Relaxed structures: P-6m2 MoP(0001) on I4/mmm Pa(110)

1 cell of MoP(0001) on 1 of Pa(110), with [11-20] along [001]; the film is strained by −1.1% and −1.5% in the plane and +0.9% along its normal. The learned potential PET-MAD placed the film on the substrate, for up to three pairs of terminations. DFT then relaxed up to 6 Å on each side of the interface, with the rest of the substrate held and the rest of the film rigid, and the same atoms of each slab alone.

The interface (4 Mo, 4 P and 5 Pa atoms), relaxed in r2SCAN+rVV10:
13
Lattice="3.1803 0 0 1.5902 2.7655 0 0 0 38.4" pbc="T T F"
Pa 1.591 2.764 6.912
Pa 3.181 2.76 9.674
Pa 0 0 12.436
Pa 1.58 0.019 15.187
Pa 2.381 1.392 17.756
Mo 1.571 0.032 20.11
P 1.575 1.876 21.694
Mo 1.571 0.037 23.32
P 1.569 1.877 24.919
Mo 1.569 0.038 26.515
P 1.569 1.88 28.127
Mo 1.569 0.035 29.72
P 1.57 1.878 31.337

The strained slab of P-6m2 MoP(0001) alone (4 Mo and 4 P atoms), relaxed in r2SCAN+rVV10:
8
Lattice="3.1803 0 0 1.5902 2.7655 0 0 0 25.6" pbc="T T F"
Mo 3.309 2.372 7.246
P 1.717 1.445 8.66
Mo 3.312 2.372 10.348
P 1.722 1.448 11.936
Mo 3.314 2.373 13.553
P 1.724 1.45 15.166
Mo 3.314 2.37 16.759
P 1.725 1.448 18.375

The interface (4 Mo, 4 P and 5 Pa atoms), relaxed in r2SCAN+rVV10:
13
Lattice="3.1803 0 0 1.5902 2.7655 0 0 0 38.4" pbc="T T F"
Pa 1.591 2.764 6.82
Pa 3.181 2.76 9.582
Pa 0 0 12.344
Pa 3.113 2.417 15.108
Pa 3.256 0.308 17.929
P 3.281 2.134 20.117
Mo 3.287 0.295 21.694
P 3.285 2.137 23.292
Mo 3.289 0.298 24.894
P 3.289 2.139 26.508
Mo 3.288 0.297 28.099
P 3.289 2.141 29.776
Mo 3.289 0.3 31.217

The strained slab of P-6m2 MoP(0001) alone (4 Mo and 4 P atoms), relaxed in r2SCAN+rVV10:
8
Lattice="3.1803 0 0 1.5902 2.7655 0 0 0 25.6" pbc="T T F"
P 3.76 2.009 7.21
Mo 0.574 0.165 8.826
P 3.756 2.007 10.456
Mo 0.579 0.167 12.049
P 3.756 2.007 13.666
Mo 0.575 0.166 15.256
P 3.756 2.009 16.934
Mo 0.577 0.168 18.375
